Relaxed structures from a DFT study of gaseous SO(OH)2; name: sulfurous acid

They can include metastable forms and fragments. An ion may have rearranged or come apart. Learned potentials proposed many of the starting structures.

The neutral form of the molecule with SMILES OS(O)=O (2 H, 3 O and 1 S atoms, singlet), relaxed in ωB97X-D3(BJ):
6
pbc="F F F"
O -1.014 -0.226 0.942
S -0.051 0.822 0.176
O 1.37 0.061 0.291
O -0.423 0.735 -1.226
H -1.347 -0.866 0.293
H 1.465 -0.526 -0.476

The cation of the molecule with SMILES OS(O)=O (2 H, 3 O and 1 S atoms, charge +1, doublet), relaxed in ωB97X-D3(BJ):
6
pbc="F F F"
O -0.966 -0.686 0.607
S -0.12 0.41 -0.077
O 1.243 -0.063 0.474
O -0.247 0.558 -1.487
H -1.914 -0.663 0.359
H 2.005 0.444 0.124

The anion of the molecule with SMILES OS(O)=O (2 H, 3 O and 1 S atoms, charge -1, doublet), relaxed in ωB97X-D3(BJ):
6
pbc="F F F"
O 1.211 1.01 -0.183
S -0.033 1.781 0.18
O 0.033 -1.653 -0.154
O -1.248 0.904 0.348
H 0.737 -0.99 -0.248
H -0.701 -1.052 0.056
